Relaxed structures: P-3m1 ThCu2P2(10-11) on I-42m Ag2ZnSnS4(001)

3 cells of ThCu2P2(10-11) on 3 of Ag2ZnSnS4(001), with [2-1-1-3] along [110]; the film is strained by +3.6% and −2.3% in the plane and −0.3% along its normal. The learned potential PET-MAD placed the film on the substrate, for up to three pairs of terminations. DFT then relaxed up to 6 Å on each side of the interface, with the rest of the substrate held and the rest of the film rigid, and the same atoms of each slab alone.

The interface (24 Ag, 48 Cu, 48 P, 48 S, 12 Sn, 24 Th and 12 Zn atoms), relaxed in r2SCAN+rVV10:
216
Lattice="5.4507 5.4507 0 -10.9014 5.4507 0 0 0 60.48" pbc="T T F"
Ag -8.185 5.455 7.155
Ag -2.735 5.455 7.155
Ag 2.716 5.455 7.155
S 1.13 1.625 7.567
S -6.593 3.839 7.562
S -1.142 3.839 7.562
S -4.321 7.076 7.567
S 1.13 7.076 7.567
S -6.593 9.29 7.562
Sn -0.003 0.004 9.012
Zn -2.727 2.728 8.953
Zn 2.724 2.728 8.953
Sn -5.453 5.455 9.012
Sn -0.003 5.455 9.012
Zn -2.727 8.178 8.953
S -1.425 1.396 10.402
S -4.029 4.066 10.401
S 1.421 4.066 10.401
S -6.876 6.847 10.402
S -1.426 6.847 10.402
S -4.029 9.516 10.401
Ag -5.451 2.725 12.043
Ag 0 2.725 12.043
Ag -8.176 5.451 12.043
Ag -2.725 5.451 12.043
Ag 2.725 5.451 12.043
Ag -5.451 8.176 12.043
S 1.328 1.328 13.682
S -6.779 4.122 13.682
S -1.328 4.122 13.682
S 4.122 4.122 13.682
S -4.122 6.779 13.682
S 1.328 6.779 13.682
Zn 0 0 15.081
Sn -2.725 2.725 15.081
Sn 2.725 2.725 15.081
Zn -5.451 5.451 15.081
Zn 0 5.451 15.081
Sn -2.725 8.176 15.081
S -1.328 1.328 16.48
S -4.122 4.122 16.48
S 1.328 4.122 16.48
S -6.779 6.779 16.48
S -1.328 6.779 16.48
S -4.122 9.573 16.48
Ag -5.451 2.725 18.119
Ag 0 2.725 18.119
Ag -8.176 5.451 18.119
Ag -2.725 5.451 18.119
Ag 2.725 5.451 18.119
Ag -5.451 8.176 18.119
S 1.397 1.397 19.758
S -6.848 4.054 19.758
S -1.397 4.054 19.758
S 4.054 4.054 19.758
S -4.054 6.848 19.758
S 1.397 6.848 19.758
Sn 0 0 21.157
Zn -2.725 2.725 21.157
Zn 2.725 2.725 21.157
Sn -5.451 5.451 21.157
Sn 0 5.451 21.157
Zn -2.725 8.176 21.157
S -1.397 1.397 22.556
S -4.054 4.054 22.556
S 1.397 4.054 22.556
S -6.848 6.848 22.556
S -1.397 6.848 22.556
S -4.054 9.504 22.556
Ag -5.451 2.725 24.195
Ag 0 2.725 24.195
Ag -8.176 5.451 24.195
Ag -2.725 5.451 24.195
Ag 2.725 5.451 24.195
Ag -5.451 8.176 24.195
S 1.459 1.523 25.814
S -6.751 4.117 25.765
S -4.291 6.627 25.786
S 1.314 6.764 25.843
S -6.703 9.63 25.837
S -1.355 4.108 25.93
Sn -2.762 8.049 26.974
Zn 0.069 0.181 27.112
Sn -2.77 2.681 27.323
Sn 2.779 2.883 27.321
Zn -0.076 5.565 27.293
Zn -5.489 5.335 27.362
S -3.732 9.84 28.278
S -1.294 1.265 28.627
S -1.612 6.713 28.604
S 1.493 4.432 28.733
S -6.771 6.83 28.746
S -4.265 3.952 28.782
Ag -5.522 8.832 29.546
Ag -1.693 8.978 29.789
Ag -0.078 3.067 30.053
Cu -1.951 4.813 31.626
Th 2.549 5.152 31.623
P -2.03 2.472 31.73
P -3.816 6.112 31.702
Th -4.622 3.381 31.791
Cu -3.83 8.401 31.777
P -5.655 9.762 31.813
Cu -0.215 1.141 31.912
Th -6.506 6.946 31.852
P -0.082 6.038 32.025
P 1.72 2.353 32.058
P -7.375 4.175 32.103
Cu -0.119 3.653 32.842
Cu -9.199 5.402 32.842
Cu -1.929 7.219 32.834
Cu -2.462 2.144 34.025
Cu -4.29 5.782 34.016
Cu -6.138 9.373 34.107
P 2.942 5.296 34.642
P -4.307 3.489 34.701
P -6.137 7.098 34.724
Th 2.025 2.543 34.918
Th -7.037 4.34 34.947
Th 0.24 6.176 34.906
P -0.713 3.403 35.111
P -9.798 5.2 35.113
P -2.522 7.021 35.109
Cu -0.775 1.066 35.809
Cu -2.569 4.718 35.819
Cu -4.378 8.333 35.826
Cu -4.838 3.3 37.051
Cu 2.429 5.117 37.051
Cu -6.655 6.934 37.051
P 2.405 2.769 37.773
P -6.68 4.585 37.773
P 0.588 6.402 37.773
Th -0.304 3.587 37.956
Th -9.389 5.404 37.956
Th -2.121 7.221 37.956
P -1.194 0.764 38.136
P -3.011 4.398 38.136
P -4.828 8.032 38.136
Cu -3.035 2.049 38.858
Cu -4.852 5.683 38.858
Cu -6.669 9.316 38.858
Cu 1.924 2.492 40.095
Cu -7.161 4.309 40.095
Cu 0.107 6.126 40.095
P 0.083 3.777 40.816
P -9.002 5.594 40.816
P -1.734 7.411 40.816
Th -0.81 0.962 41
Th -2.627 4.596 41
Th -4.444 8.23 41
P -3.517 1.773 41.18
P -5.333 5.407 41.18
P -7.15 9.041 41.18
Cu -5.357 3.058 41.902
Cu 1.911 4.875 41.902
Cu -7.174 6.691 41.902
Cu -0.399 3.501 43.139
Cu -9.483 5.318 43.139
Cu -2.215 7.135 43.139
P -0.423 1.153 43.86
P -2.24 4.786 43.86
P -4.056 8.42 43.86
Th -3.132 1.971 44.044
Th -4.949 5.605 44.044
Th -6.766 9.239 44.044
P 1.429 4.599 44.224
P -7.656 6.416 44.224
P -0.388 8.233 44.224
Cu 1.405 2.25 44.946
Cu -7.679 4.067 44.946
Cu -0.412 5.884 44.946
Cu -0.904 0.876 46.182
Cu -2.721 4.51 46.182
Cu -4.538 8.143 46.182
P -2.745 2.162 46.904
P -4.562 5.795 46.904
P -6.379 9.429 46.904
Th -5.454 2.98 47.088
Th 1.813 4.797 47.088
Th -7.271 6.614 47.088
P 0.923 1.974 47.268
P -0.894 5.608 47.268
P -2.711 9.242 47.268
Cu -0.917 3.259 47.99
Cu -10.002 5.076 47.99
Cu -2.734 6.893 47.99
Cu -3.226 1.885 49.227
Cu -5.043 5.519 49.227
Cu -6.86 9.152 49.227
P -5.058 3.209 49.919
P 2.21 5.026 49.919
P -6.874 6.843 49.919
Th 1.292 2.261 50.113
Th -7.793 4.078 50.113
Th -0.525 5.895 50.113
P -1.456 3.132 50.347
P -3.273 6.766 50.347
P -5.09 10.399 50.347
Cu -1.503 0.838 51.045
Cu -3.32 4.471 51.045
Cu -5.137 8.105 51.045
Cu -5.661 2.99 52.168
Cu 1.606 4.807 52.168
Cu -7.478 6.624 52.168
P 1.575 2.395 52.983
P -7.51 4.211 52.983
P -0.242 6.028 52.983
Th -1.124 3.25 53.139
Th -2.941 6.884 53.139
Th -4.758 10.518 53.139
Cu 3.471 3.63 53.274
Cu -5.614 5.447 53.274
Cu 1.654 7.264 53.274
P -3.773 4.133 53.398
P 3.495 5.95 53.398
P -5.59 7.767 53.398

The strained slab of P-3m1 ThCu2P2(10-11) alone (48 Cu, 48 P and 24 Th atoms), relaxed in r2SCAN+rVV10:
120
Lattice="5.4507 5.4507 0 -10.9014 5.4507 0 0 0 35.84" pbc="T T F"
Cu -0.162 1.181 7.124
P -1.995 2.493 7.062
Cu -1.98 4.815 7.124
P -3.812 6.127 7.062
Cu -3.796 8.449 7.124
P -5.629 9.761 7.062
Th -4.645 3.383 7.31
Th 2.623 5.2 7.31
Th -6.462 7.017 7.31
P 1.742 2.41 7.422
P -7.342 4.226 7.422
P -0.075 6.043 7.422
Cu -0.109 3.633 8.199
Cu -9.195 5.448 8.199
Cu -1.927 7.265 8.199
Cu -2.449 2.172 9.409
Cu -4.266 5.806 9.409
Cu -6.083 9.44 9.409
P -4.297 3.511 10.113
P 2.97 5.328 10.113
P -6.114 7.145 10.113
Th 2.026 2.553 10.302
Th -7.059 4.369 10.302
Th 0.209 6.186 10.302
P -0.711 3.424 10.495
P -9.796 5.241 10.495
P -2.528 7.058 10.495
Cu -0.749 1.12 11.22
Cu -2.566 4.753 11.221
Cu -4.383 8.387 11.221
Cu -4.834 3.336 12.445
Cu 2.434 5.153 12.445
Cu -6.651 6.97 12.445
P 2.41 2.805 13.166
P -6.675 4.622 13.166
P 0.593 6.439 13.166
Th -0.299 3.624 13.35
Th -9.384 5.441 13.35
Th -2.116 7.258 13.35
P -1.189 0.801 13.53
P -3.006 4.435 13.53
P -4.823 8.069 13.53
Cu -3.03 2.085 14.252
Cu -4.847 5.719 14.252
Cu -6.664 9.353 14.252
Cu 1.929 2.529 15.489
Cu -7.156 4.346 15.489
Cu 0.112 6.162 15.489
P 0.088 3.814 16.21
P -8.997 5.631 16.21
P -1.729 7.448 16.21
Th -0.805 0.999 16.394
Th -2.622 4.633 16.394
Th -4.439 8.267 16.394
P -3.512 1.81 16.574
P -5.329 5.444 16.574
P -7.145 9.078 16.574
Cu -5.352 3.095 17.296
Cu 1.915 4.911 17.296
Cu -7.169 6.728 17.296
Cu -0.394 3.538 18.532
Cu -9.478 5.354 18.532
Cu -2.211 7.171 18.532
P -0.418 1.189 19.254
P -2.235 4.823 19.254
P -4.052 8.457 19.254
Th -3.127 2.008 19.438
Th -4.944 5.642 19.438
Th -6.761 9.276 19.438
P 1.434 4.636 19.618
P -7.651 6.453 19.618
P -0.383 8.27 19.618
Cu 1.41 2.287 20.34
Cu -7.674 4.103 20.34
Cu -0.407 5.92 20.34
Cu -0.899 0.913 21.576
Cu -2.716 4.547 21.576
Cu -4.533 8.18 21.576
P -2.74 2.198 22.298
P -4.557 5.832 22.298
P -6.374 9.466 22.298
Th -5.45 3.017 22.481
Th 1.818 4.834 22.481
Th -7.266 6.651 22.481
P 0.928 2.011 22.662
P -0.889 5.645 22.662
P -2.706 9.279 22.662
Cu -0.912 3.296 23.384
Cu -9.997 5.112 23.384
Cu -2.729 6.929 23.384
Cu -3.221 1.922 24.62
Cu -5.038 5.556 24.62
Cu -6.855 9.189 24.62
P -5.053 3.246 25.313
P 2.215 5.063 25.313
P -6.87 6.879 25.313
Th 1.297 2.298 25.507
Th -7.788 4.115 25.507
Th -0.52 5.932 25.507
P -1.451 3.169 25.741
P -3.268 6.802 25.741
P -5.085 10.436 25.741
Cu -1.498 0.874 26.439
Cu -3.315 4.508 26.439
Cu -5.132 8.142 26.439
Cu -5.656 3.027 27.562
Cu 1.611 4.844 27.562
Cu -7.473 6.661 27.562
P 1.58 2.431 28.377
P -7.505 4.248 28.377
P -0.237 6.065 28.377
Th -1.119 3.287 28.533
Th -10.204 5.104 28.533
Th -2.936 6.921 28.533
Cu 3.475 3.667 28.668
Cu -5.609 5.484 28.668
Cu 1.659 7.301 28.668
P -3.768 4.17 28.792
P 3.499 5.987 28.792
P -5.585 7.804 28.792
